Relaxed structures: CsNa2As

One point defect at a time was put into CsNa2As: Na vacancy; As vacancy; Cs vacancy. The perfect cell has 32 atoms. Its lattice was held, and the atoms relaxed.

CsNa2As (Pmmn), relaxed in r2SCAN+D3(BJ):
{"group": "Pmmn", "origin": 2, "cell": {"a": 5.049, "b": 7.031, "c": 7.405}, "sites": [["As", "2b", 0.25, 0.75, 0.6892], ["Cs", "2a", 0.25, 0.25, 0.9238], ["Na", "4e", 0.25, 0.0358, 0.395]]}

A neutral Na vacancy in CsNa2As (Pmmn), 32-atom cell, relaxed in r2SCAN:
31
Lattice="0 7.1226 7.4895 0 -7.1226 7.4895 10.1892 -7.1226 0" pbc="T T T"
Cs 0 -0.08 0.458
As 5.056 -3.566 2.333
Na 7.598 -5.033 2.798
Na 2.535 -2.031 2.912
Na 0 1.513 4.317
Na 5.158 -1.481 4.395
Na 0 -1.578 4.5
Na 5.185 -5.539 4.565
As 7.683 -7.087 5.024
As 2.507 0.035 5.024
Cs 7.599 -10.636 6.899
Cs 2.59 -3.513 6.899
Cs 7.726 -3.527 6.923
Cs 2.463 3.595 6.923
Cs 0 0.001 7.927
Cs 5.282 -7.173 8.093
Cs 4.908 -0.05 8.093
As 0 -3.665 9.585
As 5.133 -3.566 9.822
As 0 3.434 9.896
Na 2.591 -5.033 10.288
Na 7.655 -2.031 10.402
Na 7.642 -5.067 10.6
Na 2.547 2.056 10.6
Na 8.254 -9.067 10.892
Na 1.936 -1.944 10.892
Na 5.031 -1.481 11.885
Na 0 1.073 12.006
Na 5.004 -5.539 12.054
As 7.483 -7.032 12.808
As 2.706 0.09 12.808

A neutral Na vacancy in CsNa2As (Pmmn), 32-atom cell, relaxed in PBEsol:
31
Lattice="0 6.9537 7.4865 0 -6.9537 7.4865 10.1573 -6.9537 0" pbc="T T T"
Cs 0 -0.084 0.437
As 5.029 -3.493 2.253
Na 7.568 -4.95 2.78
Na 2.528 -1.94 2.895
Na 0 1.514 4.331
Na 5.164 -1.476 4.388
Na 0 -1.59 4.522
Na 5.166 -5.364 4.582
As 7.657 -6.917 5.091
As 2.501 0.037 5.091
Cs 7.569 -10.377 6.925
Cs 2.588 -3.424 6.925
Cs 7.701 -3.449 6.955
Cs 2.456 3.505 6.955
Cs 0 0.001 7.894
Cs 5.265 -7.006 8.053
Cs 4.892 -0.052 8.053
As 0 -3.587 9.509
As 5.129 -3.493 9.739
As 0 3.351 9.821
Na 2.59 -4.95 10.266
Na 7.63 -1.94 10.382
Na 7.618 -4.984 10.575
Na 2.54 1.97 10.575
Na 8.278 -8.831 10.905
Na 1.879 -1.877 10.905
Na 4.994 -1.476 11.875
Na 0 1.087 12.025
Na 4.992 -5.364 12.068
As 7.463 -6.863 12.874
As 2.694 0.091 12.874

A neutral Na vacancy in CsNa2As (Pmmn), 32-atom cell, relaxed in r2SCAN+D3(BJ):
31
Lattice="0 7.0313 7.4049 0 -7.0313 7.4049 10.0977 -7.0313 0" pbc="T T T"
Cs 0 -0.092 0.458
As 5.029 -3.505 2.298
Na 7.535 -5.006 2.731
Na 2.508 -1.987 2.85
Na 0 1.516 4.29
Na 5.088 -1.458 4.376
Na 5.148 -5.441 4.538
Na 0 -1.573 4.471
As 7.619 -6.995 4.982
As 2.479 0.037 4.982
Cs 7.533 -10.492 6.803
Cs 2.565 -3.46 6.803
Cs 7.666 -3.477 6.828
Cs 2.431 3.554 6.828
Cs 0 -0.009 7.863
Cs 5.259 -7.075 8.021
Cs 4.838 -0.043 8.021
As 0 -3.612 9.462
As 5.069 -3.505 9.703
As 0 3.384 9.774
Na 2.562 -5.006 10.136
Na 7.589 -1.987 10.255
Na 7.564 -5.004 10.477
Na 2.534 2.028 10.477
Na 8.12 -8.973 10.745
Na 1.978 -1.941 10.745
Na 5.01 -1.458 11.781
Na 4.949 -5.441 11.943
Na 0 1.037 11.87
As 7.409 -6.946 12.685
As 2.689 0.086 12.685

A neutral As vacancy in CsNa2As (Pmmn), 32-atom cell, spin-polarized, relaxed in r2SCAN:
{"group": "Fmm2", "cell": {"a": 14.245, "b": 20.378, "c": 14.979}, "sites": [["As", "4a", 0, 0, 0.4108], ["As", "8c", 0, 0.2487, 0.9081], ["As", "16e", 0.2499, 0.1256, 0.0931], ["Cs", "8b", 0.25, 0.25, 0.2875], ["Cs", "8c", 0, 0.1301, 0.2141], ["Cs", "8c", 0, 0.1323, 0.7028], ["Cs", "8d", 0.2329, 0, 0.2816], ["Na", "8d", 0.1367, 0, 0.0599], ["Na", "8d", 0.1452, 0, 0.5543], ["Na", "16e", 0.1068, 0.1244, 0.4488], ["Na", "16e", 0.1102, 0.1278, 0.9493], ["Na", "16e", 0.1445, 0.2497, 0.5515]]}

A neutral As vacancy in CsNa2As (Pmmn), 32-atom cell, spin-polarized, relaxed in PBEsol:
{"group": "Fmm2", "cell": {"a": 13.907, "b": 20.315, "c": 14.973}, "sites": [["As", "4a", 0, 0, 0.4022], ["As", "8c", 0, 0.249, 0.9028], ["As", "16e", 0.2495, 0.1251, 0.5981], ["Cs", "8b", 0.25, 0.25, 0.2858], ["Cs", "8c", 0, 0.1286, 0.2153], ["Cs", "8c", 0, 0.1302, 0.7074], ["Cs", "8d", 0.2361, 0, 0.2807], ["Na", "8d", 0.1369, 0, 0.0576], ["Na", "8d", 0.1412, 0, 0.5535], ["Na", "16e", 0.1095, 0.1247, 0.4467], ["Na", "16e", 0.1135, 0.1292, 0.9487], ["Na", "16e", 0.1411, 0.2491, 0.5539]]}

A neutral As vacancy in CsNa2As (Pmmn), 32-atom cell, spin-polarized, relaxed in r2SCAN+D3(BJ):
{"group": "Fmm2", "cell": {"a": 14.063, "b": 20.195, "c": 14.81}, "sites": [["As", "4a", 0, 0, 0.4094], ["As", "8c", 0, 0.2481, 0.9069], ["As", "16e", 0.25, 0.1255, 0.0941], ["Cs", "8b", 0.25, 0.25, 0.2882], ["Cs", "8c", 0, 0.1304, 0.2136], ["Cs", "8c", 0, 0.1318, 0.7026], ["Cs", "8d", 0.2345, 0, 0.2828], ["Na", "8d", 0.1349, 0, 0.0617], ["Na", "8d", 0.1447, 0, 0.5547], ["Na", "16e", 0.1075, 0.1247, 0.4477], ["Na", "16e", 0.1105, 0.1264, 0.948], ["Na", "16e", 0.1436, 0.2498, 0.0522]]}

A neutral Cs vacancy in CsNa2As (Pmmn), 32-atom cell, relaxed in r2SCAN:
{"group": "Fmm2", "cell": {"a": 14.245, "b": 20.378, "c": 14.979}, "sites": [["As", "8b", 0.25, 0.25, 0.1525], ["As", "8c", 0, 0.1237, 0.3424], ["As", "8c", 0, 0.1305, 0.8406], ["As", "8d", 0.2411, 0, 0.6672], ["Cs", "4a", 0, 0, 0.5432], ["Cs", "8c", 0, 0.2481, 0.535], ["Cs", "16e", 0.2437, 0.1205, 0.9625], ["Na", "8d", 0.1016, 0, 0.8153], ["Na", "8d", 0.1065, 0, 0.3024], ["Na", "16e", 0.1084, 0.2458, 0.2987], ["Na", "16e", 0.1378, 0.1198, 0.1901], ["Na", "16e", 0.145, 0.126, 0.7015]]}

A neutral Cs vacancy in CsNa2As (Pmmn), 32-atom cell, relaxed in PBEsol:
{"group": "Fmm2", "cell": {"a": 13.907, "b": 20.315, "c": 14.973}, "sites": [["As", "8b", 0.25, 0.25, 0.1478], ["As", "8c", 0, 0.1232, 0.3456], ["As", "8c", 0, 0.1312, 0.8464], ["As", "8d", 0.2396, 0, 0.662], ["Cs", "4a", 0, 0, 0.5405], ["Cs", "8c", 0, 0.2472, 0.5329], ["Cs", "16e", 0.2443, 0.1213, 0.9645], ["Na", "8d", 0.1041, 0, 0.8168], ["Na", "8d", 0.1103, 0, 0.3042], ["Na", "16e", 0.1109, 0.2452, 0.2992], ["Na", "16e", 0.1351, 0.1192, 0.1881], ["Na", "16e", 0.1425, 0.1259, 0.7015]]}

A neutral Cs vacancy in CsNa2As (Pmmn), 32-atom cell, relaxed in r2SCAN+D3(BJ):
{"group": "Fmm2", "cell": {"a": 14.063, "b": 20.195, "c": 14.81}, "sites": [["As", "8b", 0.25, 0.25, 0.1514], ["As", "8c", 0, 0.1236, 0.343], ["As", "8c", 0, 0.1305, 0.843], ["As", "8d", 0.2409, 0, 0.6657], ["Cs", "4a", 0, 0, 0.5432], ["Cs", "8c", 0, 0.2477, 0.536], ["Cs", "16e", 0.245, 0.1205, 0.9618], ["Na", "8d", 0.1024, 0, 0.8176], ["Na", "8d", 0.1075, 0, 0.3028], ["Na", "16e", 0.1093, 0.2456, 0.2999], ["Na", "16e", 0.1363, 0.1196, 0.1875], ["Na", "16e", 0.1445, 0.126, 0.7014]]}
